Relaxed surfaces of CAc4SeIrI (P3m1)

Miller indices refer to the conventional cell with roughly a = 4.3 Å, c = 15.9 Å. A slab's termination, or an adsorbate's site, needn't be the most stable one. Unless it was free, the lattice is the bulk crystal's, which may come from another functional.

A (0001) slab (4 Ac, 1 C, 1 I, 1 Ir and 1 Se atoms), relaxed in r2SCAN with the first 3 atoms held:
8
Lattice="4.2693 0 0 -2.1346 3.6973 0 0 0 28.9346" pbc="T T F"
C 0 0 11.832
Ac 0 2.465 13.497
Se 2.135 1.232 15.507
I 0 2.465 8.064
Ac 2.135 1.232 10.397
Ac 0 0 17.68
Ir 0 2.465 19.451
Ac 2.135 1.232 20.978

A (0001) slab (8 Ac, 2 C, 2 I, 2 Ir and 2 Se atoms), relaxed in r2SCAN with the first 8 atoms held:
16
Lattice="4.2693 0 0 0 7.3946 0 0 0 31.8805" pbc="T T F"
Ac 0 2.465 13.497
Ac 2.135 6.162 13.497
Se 2.135 1.232 15.507
Se 0 4.93 15.507
Ac 0 0 17.724
Ac 2.135 3.697 17.724
Ir 0 2.465 19.448
Ir 2.135 6.162 19.448
I 2.135 6.169 8.027
Ac 2.135 1.201 10.528
Ac 0 4.951 10.496
C 0 0.02 11.8
C 2.135 3.679 11.819
Ac 0 4.885 21.021
Ac 2.135 1.273 21.107
I 0 2.52 23.643
